Relaxed structures: Fm-3m K2SnCl6(110) on P42/mnm SnO2(110)

1 cell of K2SnCl6(110) on 3 of SnO2(110), with [1-10] along [1-10]; the film is strained by −2.7% and −3.8% in the plane and +2.9% along its normal. The learned potential PET-MAD placed the film on the substrate, for up to three pairs of terminations. DFT then relaxed up to 6 Å on each side of the interface, with the rest of the substrate held and the rest of the film rigid, and the same atoms of each slab alone.

The interface (36 Cl, 12 K, 72 O and 42 Sn atoms), relaxed in r2SCAN+rVV10:
162
Lattice="0 6.7203 0 -9.6145 0 0 0 0 56" pbc="T T F"
O -6.411 0 6.766
O -3.206 0 6.766
O -0.001 0 6.766
O -8.012 2.111 7.94
O -4.807 2.111 7.94
O -1.602 2.111 7.94
O -8.013 4.6 7.937
O -4.808 4.6 7.937
O -1.603 4.6 7.937
Sn -8.012 6.716 7.932
Sn -4.808 6.716 7.932
Sn -1.603 6.716 7.932
Sn -6.411 3.356 8.202
Sn -3.206 3.356 8.202
Sn -0.001 3.356 8.202
O -9.613 6.716 9.379
O -6.408 6.716 9.379
O -3.203 6.716 9.379
O -6.41 3.359 10.195
O -3.205 3.359 10.195
O -0.001 3.359 10.195
Sn -6.41 6.718 11.426
Sn -3.205 6.718 11.426
Sn 0 6.718 11.426
O -8.012 1.313 11.473
O -4.807 1.313 11.473
O -1.602 1.313 11.473
Sn -8.012 3.358 11.515
Sn -4.808 3.358 11.515
Sn -1.603 3.358 11.515
O -8.012 5.403 11.474
O -4.807 5.403 11.474
O -1.603 5.403 11.474
O -6.41 3.36 12.772
O -3.205 3.36 12.772
O 0 3.36 12.772
O -6.41 0 13.52
O -3.205 0 13.52
O 0 0 13.52
Sn -8.012 0 14.826
Sn -4.807 0 14.826
Sn -1.602 0 14.826
O -8.012 2.054 14.826
O -4.807 2.054 14.826
O -1.602 2.054 14.826
Sn -6.41 3.36 14.826
Sn -3.205 3.36 14.826
Sn 0 3.36 14.826
O -8.012 4.666 14.826
O -4.807 4.666 14.826
O -1.602 4.666 14.826
O -6.41 0 16.132
O -3.205 0 16.132
O 0 0 16.132
O -6.41 3.36 16.88
O -3.205 3.36 16.88
O 0 3.36 16.88
Sn -6.41 0 18.186
Sn -3.205 0 18.186
Sn 0 0 18.186
O -8.012 1.306 18.186
O -4.807 1.306 18.186
O -1.602 1.306 18.186
Sn -8.012 3.36 18.186
Sn -4.807 3.36 18.186
Sn -1.602 3.36 18.186
O -8.012 5.414 18.186
O -4.807 5.414 18.186
O -1.602 5.414 18.186
O -6.41 3.36 19.492
O -3.205 3.36 19.492
O 0 3.36 19.492
O -6.41 0 20.24
O -3.205 0 20.24
O 0 0 20.24
O -8.012 2.043 21.546
O -8.012 4.674 21.52
O -4.806 4.669 21.522
O -1.604 4.669 21.523
Sn -8.012 6.717 21.546
Sn -4.819 6.716 21.5
Sn -1.591 6.717 21.5
O -4.804 2.045 21.556
O -1.606 2.045 21.555
Sn -9.613 3.362 21.569
Sn -6.411 3.362 21.572
Sn -3.205 3.363 21.555
O -3.206 6.683 22.782
O -6.397 6.697 22.859
O -0.012 6.697 22.859
O -6.409 3.401 23.608
O -3.209 3.409 23.606
O -0.001 3.402 23.603
Sn -3.206 6.705 24.748
Sn -6.409 0.019 24.896
Sn -0.002 0.023 24.895
O -8.01 1.287 24.917
O -4.767 1.266 24.94
O -1.646 1.268 24.928
Sn -8.013 3.37 25.029
Sn -4.791 3.361 24.988
Sn -1.623 3.362 24.975
O -8.014 5.467 25.057
O -4.787 5.463 25.051
O -1.623 5.465 25.055
O -6.367 3.296 26.197
O -0.051 3.291 26.186
O -3.203 3.334 26.27
Cl -6.193 0.301 27.547
Cl -0.207 0.357 27.533
Cl -8.057 4.314 28.215
K -5.274 3.209 28.604
K -1.239 3.256 28.56
Sn -8.028 6.394 29.265
Cl -7.974 1.821 30.239
Cl -0.272 5.687 30.622
Cl -6.241 5.587 30.662
Cl -3.23 4.401 31.298
Cl -3.264 0.989 31.38
Sn -3.235 2.734 33.045
Cl -0.81 2.745 33.124
Cl -5.658 2.762 33.151
K -5.538 6.17 33.486
K -0.921 6.151 33.484
Cl -3.228 1.06 34.87
Cl -3.231 4.436 34.873
Cl -8.036 1.081 34.974
Cl -8.034 4.421 34.97
K -5.604 2.751 36.721
K -0.854 2.753 36.72
Sn -8.037 6.11 36.719
Cl -5.615 6.108 36.721
Cl -0.844 6.115 36.718
Cl -8.038 1.076 38.467
Cl -8.035 4.42 38.464
Cl -3.227 1.061 38.564
Cl -3.229 4.441 38.568
Cl -0.808 2.748 40.315
Cl -5.651 2.755 40.313
Sn -3.23 2.75 40.313
K -5.661 6.114 40.314
K -0.797 6.111 40.315
Cl -3.228 1.06 42.059
Cl -3.231 4.436 42.062
Cl -8.036 1.081 42.162
Cl -8.034 4.421 42.158
K -5.568 2.752 43.919
K -0.893 2.752 43.92
Sn -8.035 6.109 43.897
Cl -5.605 6.113 43.9
Cl -0.85 6.108 43.896
Cl -8.042 1.071 45.657
Cl -8.037 4.422 45.652
Cl -3.225 1.105 45.768
Cl -3.227 4.399 45.773
K -5.485 6.113 47.276
K -0.976 6.114 47.284
Cl -5.675 2.749 47.532
Cl -0.783 2.751 47.548
Sn -3.231 2.749 47.62
Cl -3.234 0.99 49.236
Cl -3.238 4.503 49.243

The strained slab of Fm-3m K2SnCl6(110) alone (36 Cl, 12 K and 6 Sn atoms), relaxed in r2SCAN+rVV10:
54
Lattice="0 6.7203 0 -9.6145 0 0 0 0 34.56" pbc="T T F"
Cl -8.079 1.085 6.542
Cl -8.044 4.277 6.675
Sn -8.048 6.108 8.216
Cl -5.604 6.128 8.297
Cl -0.877 6.091 8.332
K -5.796 2.772 8.571
K -0.667 2.774 8.566
Cl -8.045 1.085 10.026
Cl -8.027 4.507 10.115
Cl -3.239 1.076 10.179
Cl -3.257 4.447 10.189
Cl -5.67 2.746 11.942
Sn -3.242 2.755 11.935
Cl -0.813 2.763 11.928
K -5.723 6.119 11.916
K -0.762 6.128 11.877
Cl -3.235 1.065 13.674
Cl -3.238 4.441 13.677
Cl -8.043 1.086 13.778
Cl -8.041 4.426 13.774
K -5.611 2.756 15.525
K -0.86 2.758 15.524
Sn -8.043 6.115 15.523
Cl -5.621 6.113 15.525
Cl -0.851 6.12 15.523
Cl -8.045 1.081 17.271
Cl -8.042 4.425 17.269
Cl -3.234 1.066 17.368
Cl -3.235 4.446 17.372
Cl -5.658 2.76 19.117
Sn -3.236 2.755 19.117
Cl -0.814 2.753 19.119
K -5.667 6.118 19.118
K -0.804 6.116 19.119
Cl -3.235 1.065 20.863
Cl -3.238 4.441 20.866
Cl -8.043 1.086 20.966
Cl -8.041 4.426 20.962
K -5.574 2.757 22.723
K -0.9 2.757 22.724
Sn -8.041 6.113 22.701
Cl -5.611 6.118 22.704
Cl -0.857 6.113 22.7
Cl -8.048 1.076 24.461
Cl -8.044 4.427 24.456
Cl -3.231 1.11 24.572
Cl -3.233 4.404 24.577
K -5.491 6.118 26.08
K -0.983 6.119 26.088
Cl -5.681 2.754 26.336
Sn -3.238 2.754 26.425
Cl -0.789 2.756 26.352
Cl -3.241 0.995 28.04
Cl -3.244 4.507 28.047
